Relaxed structures: amorphous La68Ta27Hf5 oxide

A learned potential made each cell by melting and quenching, and DFT then relaxed it at 0 K.

A cell of the glass, with its volume free (Hf2La24O65Ta10), relaxed in r2SCAN+rVV10:
101
Lattice="11.5652 0 0 0 11.5652 0 0 0 11.5652" pbc="T T T"
La 10.504 6.902 -0.001
O 11.247 10.691 0.083
La 10.566 1.377 0.354
O 5.983 0.712 0.517
O 3.562 3.866 0.619
O 8.653 5.502 0.571
O 8.508 2.395 0.973
O 4.601 7.751 1.055
O 0.498 8.268 1.15
La 6.982 7.441 1.158
O 0.472 5.633 1.268
O 9.278 8.87 1.354
O 3.694 10.368 1.502
Ta 2.248 0.193 1.699
O 0.72 1.427 1.829
Ta 10.975 9.75 1.791
La 1.533 3.698 1.861
La 5.259 2.644 1.962
O 3.238 1.558 2.445
La 7.717 11.215 2.404
O 10.055 11.374 2.367
La 8.898 4.311 2.692
Ta 4.277 8.923 2.659
O 6.204 9.314 2.666
Hf 0.732 6.954 2.79
O 1.122 10.633 2.77
O 6.566 3.99 3.063
O 2.525 8.055 3.134
O 7.702 6.51 3.2
O 2.182 5.43 3.322
O 11.081 3.37 3.353
O 10.537 6.184 3.456
O 11.161 8.741 3.496
O 6.137 0.897 3.585
O 4.867 7.261 3.815
O 8.625 1.495 4.006
La 10.974 1.117 4.148
O 3.947 9.903 4.323
La 9.105 7.869 4.391
Ta 3.212 6.592 4.562
O 8.09 10.207 4.89
La 6.54 5.301 4.995
O 1.197 6.947 5.032
La 1.334 9.528 5.053
Ta 7.128 1.138 5.226
La 11.382 4.76 5.2
O 8.937 4.59 5.33
O 4.146 5.155 5.386
La 5.945 9.276 5.521
O 10.899 10.817 5.54
O 1.806 0.672 5.612
O 1.765 3.699 5.882
O 6.726 2.787 6.046
O 3.448 7.702 6.129
O 7.01 7.306 6.159
O 5.876 0.078 6.253
O 11.131 2.314 6.376
O 10.09 8.541 6.423
O 8.593 0.73 6.546
Ta 9.393 10.477 6.714
Ta 1.42 2.049 6.829
La 3.741 11.484 7.136
La 8.955 3.169 7.219
O 3.467 2.287 7.348
O 2.009 9.68 7.408
La 3.046 4.922 7.485
O 10.729 4.76 7.738
O 4.841 9.302 7.815
O 8.006 9.557 7.809
La 10.916 7.145 8.039
O 1.752 6.891 8.076
Ta 3.187 8.211 8.095
O 10.297 10.897 8.343
O 1.502 0.835 8.433
La 5.711 2.613 8.362
O 7.225 4.502 8.379
O 1.331 3.445 8.506
La 6.711 7.498 8.542
O 4.378 6.754 8.706
O 7.496 1.335 9.298
O 4.466 0.587 9.361
O 4.09 4.054 9.376
Ta 11.383 4.062 9.498
O 8.81 6.611 9.558
La 0.915 10.367 9.568
O 10.901 8.557 9.822
O 9.558 3.497 9.869
O 2.926 9.006 9.859
O 0.245 5.733 10.041
La 8.873 9.899 10.002
La 2.764 2.201 10.053
Hf 7.864 4.898 10.317
O 6.729 9.055 10.617
O 6.3 6.122 10.772
La 4.742 10.298 10.778
O 6.544 3.318 10.933
O 0.546 3.013 11.002
La 4.057 5.83 10.996
Ta 7.375 1.583 11.149
O 2.273 0.235 11.366
O 8.57 0.055 11.507

A cell of the glass, with its volume free (Hf2La25O64Ta9), relaxed in r2SCAN+rVV10:
100
Lattice="11.5773 0 0 0 11.5773 0 0 0 11.5773" pbc="T T T"
O 0.95 3.277 0.029
La 11.282 8.62 0.242
O 2.043 9.092 0.343
O 7.834 11.058 0.265
O 2.53 0.477 0.548
O 3.698 4.532 0.696
La 6.556 8.81 0.817
O 8.582 2.053 0.885
O 5.596 6.738 1.12
O 5.074 1.536 1.242
La 10.848 4.025 1.372
O 10.805 0.852 1.456
Ta 6.683 2.408 1.543
La 2.837 2.634 1.561
O 9.656 9.895 1.592
Ta 9.019 0.108 1.667
O 4.955 10.219 1.815
La 2.717 10.169 2.336
O 1.148 5.45 2.545
La 4.05 5.838 2.567
O 0.164 8.456 2.603
O 7.404 0.811 2.674
O 0.855 2.585 2.897
O 6.39 3.479 2.987
O 2.766 7.785 3.084
O 7.119 8.918 3.116
Hf 11.501 0.938 3.452
O 8.302 6.296 3.529
Ta 1.061 7.035 3.49
La 9.45 8.485 3.467
O 3.249 3.749 3.563
O 9.815 3.782 3.559
O 9.621 0.019 3.678
La 5.899 10.834 3.964
O 3.74 11.401 4.125
O 0.981 11.058 4.155
O 10.802 6.569 4.308
La 8.423 1.924 4.739
La 1.161 3.933 4.84
Ta 9.276 5.201 4.758
La 6.49 7.325 4.811
O 4.926 5.71 4.918
La 4.884 3.241 5.069
O 6.333 1.251 5.34
O 11.15 1.774 5.279
O 1.637 6.511 5.258
O 7.891 4.026 5.514
O 9.732 8.935 5.66
O 4.238 8.933 5.862
O 6.75 9.425 6.044
O 10.695 4.641 6.147
La 10.64 10.928 6.131
La 2.794 11.033 6.144
O 8.483 6.468 6.155
O 2.896 4.099 6.402
O 3.506 1.645 6.68
La 3.435 6.383 6.915
La 11.369 6.998 6.867
O 8.949 0.894 6.996
O 0.944 9.431 6.959
O 5.463 3.371 7.44
O 5.994 7.199 7.375
Ta 5.305 9.157 7.472
La 7.154 5.01 7.605
La 8.379 8.355 7.581
La 6.141 1.11 7.681
La 10.571 2.565 7.679
O 4.628 10.923 7.714
O 1.364 6.025 8.008
O 0.288 0.284 8.082
Ta 3.276 3 8.093
O 10.185 9.638 8.281
O 3.777 8.323 8.452
O 8.635 3.569 8.599
O 1.443 2.953 8.696
O 6.889 9.766 8.672
O 9.861 6.567 8.759
Ta 0.564 9.987 8.791
O 3.691 4.721 8.962
O 4.012 1.814 9.418
O 2.3 10.537 9.511
O 0.95 8.27 9.619
La 8.849 11.13 9.692
O 7.155 1.251 9.79
O 7.396 5.956 9.857
O 10.016 1.696 9.994
La 1.521 5.261 10.132
Ta 2.985 8.651 10.295
Hf 8.336 2.789 10.426
Ta 9.223 6.236 10.479
O 11.179 10.598 10.482
La 0.816 1.136 10.555
O 3.166 6.832 10.723
La 5.211 5.397 10.814
O 4.668 9.352 10.802
La 4.573 0.128 10.959
O 9.204 4.464 11.303
O 8.869 7.895 11.281
O 11.07 6.205 11.397
O 6.615 3.473 11.515

A cell of the glass, with its volume free (HfLa24O63Ta10), relaxed in r2SCAN+rVV10:
98
Lattice="11.5373 0 0 0 11.5373 0 0 0 11.5373" pbc="T T T"
O 8.16 7.294 0.004
O 11.037 7.722 0.101
O 5.592 8.559 0.11
Ta 1.577 4.099 0.283
O 9.147 4.951 0.336
O 1.054 10.51 0.64
O 3.74 0.028 0.703
O 7.156 2.417 0.827
O 0.539 2.764 1.11
Ta 9.715 6.667 1.055
La 1.681 7.299 1.186
O 9.389 1.023 1.4
La 10.467 10.408 1.412
O 2.629 5.072 1.49
La 6.142 6.549 1.456
La 5.318 10.226 1.748
O 4.565 2.552 1.864
O 11.253 5.71 1.885
La 1.962 0.813 2.033
La 9.832 3.323 1.972
O 9.778 8.303 2.238
O 3.716 7.957 2.384
O 6.728 8.479 2.704
Ta 6.339 2.386 2.756
O 8.46 6.292 2.758
O 5.949 4.663 2.939
O 6.437 0.501 2.969
O 0.063 0.075 3.343
O 1.191 8.133 3.389
O 3.563 10.438 3.52
O 8.017 2.927 3.564
La 3.654 4.089 3.624
Ta 8.33 8.127 3.683
O 8.787 10.014 3.774
O 2.437 2.034 3.939
O 10.961 3.562 3.941
Ta 2.939 8.683 3.991
La 11.411 5.804 4.277
O 5.392 2.493 4.409
O 2.05 5.377 4.722
La 11.113 9.717 4.718
O 9.967 7.691 4.85
La 7.247 4.756 4.989
La 4.156 0.68 5.166
La 0.298 1.865 5.229
La 7.995 0.145 5.292
O 7.334 7.45 5.255
O 3.895 7.705 5.266
O 1.863 9.566 5.494
O 4.818 4.622 5.864
O 9.655 5.152 6.034
O 6.087 10.839 6.035
O 0.03 11.172 6.418
O 2.174 1.002 6.455
O 7.133 2.637 6.545
O 9.195 10.009 6.485
O 9.611 1.591 6.798
La 2.834 5.892 6.807
La 5.52 8.523 6.805
La 9.023 7.745 7.094
Ta 1.81 10.669 7.141
O 4.557 1.981 7.177
O 0.434 6.257 7.225
O 3.71 10.523 7.192
O 0.499 3.494 7.274
Ta 5.419 3.713 7.497
Ta 10.659 4.803 7.543
O 6.819 5.054 7.544
Ta 8.274 2.201 8.027
O 4.142 7.224 8.117
O 7.88 0.303 8.277
La 5.55 0.101 8.373
La 2.381 2.285 8.443
O 3.858 4.277 8.392
O 1.341 9.281 8.381
La 10.248 11.078 8.41
O 9.3 3.767 8.489
O 7.201 7.653 8.57
O 1.199 0.23 8.828
O 9.924 6.136 8.795
O 9.905 8.914 8.998
O 6.478 2.791 9.083
O 5.287 9.438 9.196
La 0.241 7.51 9.414
O 3.805 0.834 9.634
La 7.752 5.407 9.74
O 9.025 1.833 10
Hf 4.627 7.637 10.021
La 7.584 9.181 10.278
La 2.564 10.513 10.423
O 0.916 5.371 10.661
O 5.57 5.981 10.746
O 2.776 8.005 10.723
O 2.707 3.028 10.841
O 9.164 10.811 11.022
O 6.567 0.041 11.135
La 4.922 2.097 11.214
Ta 8.24 0.966 11.426

A cell of the glass, with its volume free (Hf2La24O65Ta10), relaxed in r2SCAN+rVV10:
101
Lattice="11.5856 0 0 0 11.5856 0 0 0 11.5856" pbc="T T T"
La 2.158 0.849 0.387
O 7.833 6.269 0.477
O 0.208 8.438 0.526
Ta 8.027 1.341 0.65
O 8.694 11.125 0.588
O 8.972 2.953 0.739
Ta 5.012 3.084 0.683
O 3.703 4.449 1.019
La 0.936 6.078 0.964
La 7.043 8.48 1.239
O 5.319 10.155 1.289
O 4.181 1.602 1.546
O 5.077 7.177 1.533
La 10.999 10.571 1.474
O 11.572 1.372 1.563
O 6.256 3.894 1.738
O 11.482 4.075 1.667
La 3.317 8.838 1.836
La 8.927 5.078 2.139
O 1.688 10.679 2.238
O 7.457 1.288 2.419
O 2.328 6.555 2.673
O 10.907 6.605 2.746
Ta 11.553 2.664 2.973
La 4.441 5.567 2.987
La 5.601 11.419 3.282
O 8.453 7.438 3.399
O 10.194 9.773 3.394
O 6.996 9.562 3.496
O 9.849 3.163 3.556
O 3.9 9.443 3.947
O 1.459 3.377 3.98
Ta 10.367 7.926 3.995
O 7.688 4.965 4.116
O 11.561 1.205 4.448
La 7.839 2.635 4.596
O 5.838 7.031 4.572
O 0.569 8.402 4.564
La 1.808 10.84 4.61
O 5.348 4.057 4.691
La 1.125 5.763 4.844
Ta 7.382 8.319 4.849
O 4.196 0.422 5.064
O 7.279 0.456 5.131
O 3.369 6.581 5.345
La 9.665 11.248 5.376
La 3.659 2.604 5.486
O 10.51 6.727 5.526
Ta 6.471 5.385 5.639
O 9.084 8.926 5.568
Hf 4.129 8.452 5.685
O 6.075 9.23 6.087
O 9.65 1.966 6.281
Hf 0.132 2.324 6.317
O 11.401 4.238 6.257
O 0.149 10.695 6.341
O 7.613 6.861 6.38
O 2.603 9.497 6.365
O 7.636 4.137 6.549
O 1.94 1.487 6.752
O 2.661 4.277 6.784
La 0.009 8.491 7.018
La 5.958 0.133 7.069
O 5.281 5.279 7.182
La 9.567 5.408 7.245
O 1.444 6.668 7.157
Ta 3.207 6.011 7.421
O 4.794 2.25 7.531
O 4.293 7.64 7.644
O 9.496 11.367 7.815
O 7.456 1.657 8.048
La 2.32 11.11 8.14
Ta 9.345 1.682 8.274
O 11.336 2.075 8.317
La 6.483 8.196 8.376
O 4.466 10.472 8.363
La 6.558 3.674 8.66
O 9.799 7.371 8.786
O 9.174 3.601 8.871
La 2.891 3.003 9.014
O 1.171 9.044 8.957
O 7.161 10.319 9.117
O 3.147 5.449 9.218
O 7.489 6.023 9.347
La 9.331 10.36 9.861
O 3.319 0.901 9.963
O 9.319 1.202 10.217
O 4.994 3.74 10.434
Ta 8.925 6.669 10.463
La 5.204 10.838 10.54
O 5.691 8.306 10.567
O 1.467 2.856 10.85
La 10.817 3.135 10.831
Ta 1.429 9.079 10.79
La 4.617 6.302 10.918
O 0.425 10.815 10.887
O 10.359 5.579 11.082
O 8.802 8.451 11.109
O 2.501 7.469 11.269
O 2.95 10.095 11.263
O 6.38 1.574 11.354

A cell of the glass, with its volume free (Hf2La25O64Ta9), relaxed in r2SCAN+rVV10:
100
Lattice="11.6262 0 0 0 11.6262 0 0 0 11.6262" pbc="T T T"
La 8.201 2.92 0.012
La 3.025 0.046 0.146
O 4.027 5 0.085
Ta 3.298 6.763 0.246
O 9.385 4.935 0.256
O 1.514 6.454 0.408
O 5.558 1.987 0.505
O 10.375 2.296 0.688
O 6.687 4.376 1.114
O 9.518 7.538 1.315
O 7.088 9.277 1.331
La 6.404 0.059 1.537
Ta 9.083 9.408 1.544
La 11.302 4.559 1.638
O 11.031 9.724 1.84
La 4.691 3.569 1.927
La 1.582 8.835 1.892
La 7.904 6.024 2.013
O 3.837 7.339 1.964
O 4.446 10.638 2.033
O 1.742 11.157 1.97
O 8.823 11.42 1.971
La 11.244 0.525 2.138
O 2.976 2.01 2.72
O 1.659 4.696 2.884
O 0.397 7.081 3.17
O 5.71 1.688 3.34
O 9.422 4.718 3.312
La 5.451 8.559 3.411
O 11.252 2.644 3.502
O 8.836 9.192 3.519
La 3.559 0.013 3.815
O 6.645 6.7 3.798
O 8.258 2.22 4.054
O 2.255 9.474 4.073
O 11.002 11.343 4.33
Ta 1.29 5.856 4.379
O 5.98 10.646 4.416
La 8.31 11.405 4.398
La 1.929 2.869 4.547
La 10.935 8.865 4.469
Ta 9.704 3.263 4.567
O 2.941 5.064 5.043
Ta 6.004 2.226 5.134
O 6.164 4.036 5.221
O 0.122 4.683 5.24
O 1.457 7.374 5.605
O 4.257 8.324 5.603
O 4.212 1.887 5.664
La 7.584 6.075 5.841
Ta 2.514 9.138 5.934
O 10.21 1.894 6.099
O 9.173 4.288 6.099
O 7.065 1.059 6.231
O 1.368 1.272 6.231
O 9.931 7.632 6.167
O 9.478 10.575 6.205
Hf 11.324 0.152 6.309
O 7.212 8.454 6.374
O 0.678 9.863 6.45
O 3.372 10.791 6.375
La 5.69 10.174 6.865
La 3.831 6.01 6.97
Hf 8.877 9.03 7.238
La 11.045 3.851 7.637
O 6.12 6.043 7.589
O 2.625 8.183 7.713
La 0.236 7.243 7.792
La 3.024 1.079 7.925
O 1.49 5.228 7.902
O 10.69 0.087 8.298
La 8.416 0.964 8.274
O 5.381 0.669 8.399
O 7.676 10.321 8.363
O 4.169 4.283 8.485
O 10.423 5.649 8.809
O 10.011 8.53 8.805
O 4.823 9.239 8.977
O 0.982 2.456 9.058
Ta 3.006 8.902 9.51
O 2.443 10.749 9.471
O 9.867 2.569 9.625
O 6.68 2.998 9.71
La 5.934 5.308 9.697
La 2.419 4.286 9.824
O 1.029 8.406 9.757
O 3.666 6.897 9.924
La 11.248 10.218 9.943
Ta 5.614 1.397 10.143
O 3.686 1.851 10.181
La 6.808 9.48 10.42
O 7.503 0.678 10.541
O 7.297 7.125 10.521
Ta 11.463 2.181 10.635
La 9.578 6.911 10.584
O 5.227 11.254 11.043
O 0.452 0.492 11.229
O 9.237 9.626 11.218
O 0.842 3.542 11.468
O 3.094 8.868 11.5

A cell of the glass, with its volume free (Hf2La24O65Ta10), relaxed in r2SCAN+rVV10:
101
Lattice="11.6935 0 0 0 11.6935 0 0 0 11.6935" pbc="T T T"
O 3.273 11.601 0.083
Hf 9.328 8.07 0.248
O 7.531 1.992 0.262
Ta 8.141 0.065 0.512
La 5.3 1.508 0.634
O 11.215 8.456 0.688
La 4.988 9.039 0.698
O 10.488 4.717 0.924
O 8.812 9.952 0.904
O 5.469 6.62 1.066
La 0.749 6.375 1.23
O 2.964 7.69 1.46
O 9.622 0.649 1.632
La 7.225 4.911 1.639
O 2.608 5.057 1.57
O 8.178 7.117 1.563
La 11.07 2.565 1.741
O 1.271 10.285 1.673
O 1.445 1.454 1.845
Ta 2.599 11.632 1.806
O 6.953 0.369 2.197
Ta 4.059 6.139 2.188
O 6.395 9.101 2.537
O 4.99 4.417 2.588
La 10.644 10.244 2.577
O 3.809 10.255 2.554
O 4.005 1.094 2.671
La 2.804 3.155 2.993
O 7.728 3.24 3.152
O 0.626 3.751 3.299
O 0.611 7.208 3.307
Hf 8.367 1.286 3.428
Ta 7.672 8.014 3.455
O 9.549 8.222 3.589
O 10.213 2.002 3.833
La 2.36 8.73 3.752
O 3.964 6.898 3.886
O 7.025 6.349 4.026
O 8.991 11.075 3.986
La 5.509 10.912 4.078
O 0.695 10.86 4.281
O 7.204 1.223 5.041
La 11.062 6.965 5.124
O 7.111 8.967 5.062
La 6.66 3.697 5.217
O 4.122 9.322 5.22
O 2.454 2.674 5.4
La 11.587 2.829 5.375
O 9.991 4.776 5.468
O 4.625 5.002 5.777
La 5.296 7.383 5.932
O 1.152 8.732 5.898
Ta 0.079 10.41 6
O 10.286 9.174 6.115
La 8.357 10.929 6.146
O 1.799 5.161 6.292
O 10.56 0.265 6.355
Ta 3.226 3.975 6.532
O 5.061 11.539 6.456
O 4.932 2.661 6.675
O 7.842 3.798 7.184
Ta 9.547 4.71 7.321
La 3.282 10.079 7.308
O 1.044 11.023 7.505
O 10.641 3.1 7.602
O 11.056 6.08 7.588
O 8.531 6.476 7.594
O 3.372 7.626 7.582
Ta 5.228 1.206 7.795
O 5.614 8.923 7.931
O 7.045 0.673 8.142
O 9.242 10.432 8.295
O 2.945 3.817 8.444
La 10.143 8.2 8.406
La 1.528 6.245 8.45
O 3.666 0.47 8.619
O 5.416 6.082 8.681
La 10.659 0.563 8.796
Ta 4.467 7.756 9.214
O 0.526 8.244 9.331
O 9.17 4.468 9.39
La 7.082 10.184 9.398
O 5.433 2.291 9.54
La 7.756 2.548 9.702
La 7.497 6.314 9.656
O 3.51 9.345 9.873
La 2.301 1.631 10.089
O 3.261 6.601 10.206
O 8.548 8.541 10.153
O 0.656 0.011 10.265
La 4.409 4.529 10.338
O 8.791 0.293 10.433
O 0.687 5.068 10.459
O 5.935 8.141 10.465
Ta 10.619 4.577 10.721
O 10.704 2.676 10.774
O 9.849 6.455 10.795
La 1.38 9.605 10.911
O 6.691 4.498 11
O 6.36 11.075 11.502
O 3.476 2.78 11.632
